Relaxed surfaces of MnPt7 (Fm-3m)

Miller indices refer to the conventional cell with roughly a = 7.9 Å. A slab's termination, or an adsorbate's site, needn't be the most stable one. Unless it was free, the lattice is the bulk crystal's, which may come from another functional.

A (111) slab (6 Mn and 42 Pt atoms), relaxed in r2SCAN with the first 16 atoms held:
48
Lattice="5.5623 0 0 0 9.6153 0 0 0 25.6228" pbc="T T F"
Pt 1.391 0.776 11.677
Pt 4.172 0.776 11.677
Mn 0 3.18 11.677
Pt 2.781 3.18 11.677
Pt 1.391 5.584 11.677
Pt 4.172 5.584 11.677
Pt 0 7.988 11.677
Mn 2.781 7.988 11.677
Pt 0 1.571 13.946
Pt 2.781 1.571 13.946
Pt 1.391 3.975 13.946
Pt 4.172 3.975 13.946
Pt 0 6.379 13.946
Pt 2.781 6.379 13.946
Pt 1.391 8.782 13.946
Pt 4.172 8.782 13.946
Mn 2.781 1.592 7.043
Mn 0 6.4 7.043
Pt 0 1.578 7.152
Pt 1.397 3.996 7.155
Pt 4.165 3.996 7.155
Pt 2.781 6.386 7.152
Pt 1.384 8.803 7.155
Pt 4.178 8.803 7.155
Pt 1.395 2.38 9.418
Pt 4.167 2.38 9.418
Pt 0 4.792 9.418
Pt 2.781 4.788 9.413
Pt 1.386 7.188 9.418
Pt 4.176 7.188 9.418
Pt 0 9.595 9.413
Pt 2.781 9.599 9.418
Pt 1.392 2.367 16.193
Pt 4.17 2.367 16.193
Pt 0 4.773 16.195
Pt 1.389 7.174 16.193
Pt 4.173 7.174 16.193
Pt 2.781 9.581 16.195
Mn 2.781 4.771 16.271
Mn 0 9.579 16.271
Pt 1.38 0.753 18.473
Pt 4.182 0.753 18.473
Pt 0 3.163 18.477
Pt 2.781 3.177 18.471
Pt 1.401 5.561 18.473
Pt 4.161 5.561 18.473
Pt 0 7.985 18.471
Pt 2.781 7.97 18.477

A (331) slab (12 Mn and 84 Pt atoms, net moment 0.7 μB), relaxed in r2SCAN with the first 48 atoms held:
96
Lattice="5.5623 0 0 0 24.1779 0 0 0 27.8128" pbc="T T F"
Pt 0 5.713 11.651
Pt 2.781 5.713 11.651
Pt 1.391 11.758 11.651
Pt 4.172 11.758 11.651
Pt 0 17.802 11.651
Pt 2.781 17.802 11.651
Pt 1.391 23.847 11.651
Pt 4.172 23.847 11.651
Pt 1.391 3.485 12.553
Pt 4.172 3.485 12.553
Pt 0 9.53 12.553
Mn 2.781 9.53 12.553
Pt 1.391 15.574 12.553
Pt 4.172 15.574 12.553
Mn 0 21.619 12.553
Pt 2.781 21.619 12.553
Pt 0 1.257 13.455
Pt 2.781 1.257 13.455
Pt 1.391 7.302 13.455
Pt 4.172 7.302 13.455
Pt 0 13.346 13.455
Pt 2.781 13.346 13.455
Pt 1.391 19.391 13.455
Pt 4.172 19.391 13.455
Mn 0 5.073 14.357
Pt 2.781 5.073 14.357
Pt 1.391 11.118 14.357
Pt 4.172 11.118 14.357
Pt 0 17.162 14.357
Mn 2.781 17.162 14.357
Pt 1.391 23.207 14.357
Pt 4.172 23.207 14.357
Pt 1.391 2.845 15.26
Pt 4.172 2.845 15.26
Pt 0 8.89 15.26
Pt 2.781 8.89 15.26
Pt 1.391 14.934 15.26
Pt 4.172 14.934 15.26
Pt 0 20.979 15.26
Pt 2.781 20.979 15.26
Pt 0 0.617 16.162
Mn 2.781 0.617 16.162
Pt 1.391 6.662 16.162
Pt 4.172 6.662 16.162
Mn 0 12.706 16.162
Pt 2.781 12.706 16.162
Pt 1.391 18.751 16.162
Pt 4.172 18.751 16.162
Mn 0 22.74 7.287
Pt 2.781 22.718 7.355
Pt 1.393 20.522 8.12
Pt 4.169 20.522 8.12
Pt 1.392 0.233 8.943
Pt 4.17 0.233 8.943
Mn 2.781 18.294 8.854
Mn 0 6.364 9.049
Pt 0 18.33 8.956
Pt 2.781 6.347 9.113
Pt 1.392 4.135 9.838
Pt 4.171 4.135 9.838
Pt 1.381 16.161 9.875
Pt 4.181 16.161 9.875
Pt 0 22.191 9.917
Pt 2.781 22.193 9.933
Pt 0 1.917 10.59
Mn 2.781 1.92 10.583
Mn 0 13.913 10.654
Pt 1.391 7.976 10.769
Pt 4.171 7.976 10.769
Pt 2.781 13.95 10.777
Pt 1.393 19.976 10.787
Pt 4.169 19.976 10.787
Pt 1.392 10.528 17.027
Pt 4.17 10.528 17.027
Pt 2.781 16.576 17.024
Pt 1.404 22.519 17.038
Pt 4.159 22.519 17.038
Pt 0 16.571 17.064
Pt 0 4.425 17.173
Pt 2.781 4.423 17.2
Pt 0 8.328 17.853
Mn 2.781 8.314 17.93
Pt 1.376 14.358 17.934
Pt 4.187 14.358 17.934
Pt 1.402 2.226 17.977
Pt 4.161 2.226 17.977
Pt 2.781 0.007 18.646
Pt 0 24.171 18.699
Pt 0 12.208 18.843
Pt 1.399 6.082 18.863
Pt 4.163 6.082 18.863
Pt 2.781 12.213 18.87
Pt 1.403 10.041 19.703
Pt 4.16 10.041 19.703
Pt 0 7.818 20.423
Pt 2.781 7.818 20.415

A (211) slab (8 Mn and 56 Pt atoms, net moment 1.8 μB), relaxed in r2SCAN with the first 24 atoms held:
64
Lattice="5.5623 0 0 0 13.6115 0 0 0 27.9016" pbc="T T F"
Pt 0 2.246 11.948
Pt 2.781 2.246 11.948
Pt 0 9.052 11.948
Mn 2.781 9.052 11.948
Pt 1.391 4.513 12.749
Pt 4.172 4.513 12.749
Pt 1.391 11.318 12.749
Pt 4.172 11.318 12.749
Pt 0 6.779 13.55
Pt 2.781 6.779 13.55
Mn 0 13.585 13.55
Pt 2.781 13.585 13.55
Pt 1.391 2.24 14.351
Pt 4.172 2.24 14.351
Pt 1.391 9.045 14.351
Pt 4.172 9.045 14.351
Pt 0 4.506 15.153
Mn 2.781 4.506 15.153
Pt 0 11.312 15.153
Pt 2.781 11.312 15.153
Pt 1.391 6.772 15.954
Pt 4.172 6.772 15.954
Pt 1.391 13.578 15.954
Pt 4.172 13.578 15.954
Mn 0 9.202 7.292
Pt 2.781 9.196 7.352
Pt 1.385 11.449 7.982
Pt 4.177 11.449 7.982
Mn 2.781 0.074 8.634
Pt 0 0.034 8.739
Pt 2.781 6.84 8.801
Pt 0 6.901 8.764
Pt 1.405 2.246 9.546
Pt 4.158 2.246 9.546
Pt 1.389 9.085 9.634
Pt 4.173 9.085 9.634
Mn 0 4.515 10.091
Pt 2.781 4.499 10.189
Pt 0 11.357 10.366
Pt 2.781 11.361 10.375
Pt 1.385 6.714 11.152
Pt 4.177 6.714 11.152
Pt 1.393 13.598 11.155
Pt 4.17 13.598 11.155
Pt 2.781 2.286 16.735
Pt 2.781 9.03 16.741
Pt 0 2.3 16.751
Mn 0 8.997 16.813
Pt 1.392 11.271 17.516
Pt 4.17 11.271 17.516
Pt 1.403 4.507 17.675
Pt 4.159 4.507 17.675
Pt 0 13.537 18.258
Mn 2.781 13.546 18.308
Pt 2.781 6.747 18.378
Pt 0 6.755 18.384
Pt 1.41 2.136 19.094
Pt 4.153 2.136 19.094
Pt 1.38 8.954 19.163
Pt 4.182 8.954 19.163
Pt 0 11.163 19.918
Pt 2.781 11.176 19.905
Pt 1.41 13.423 20.527
Pt 4.152 13.423 20.527
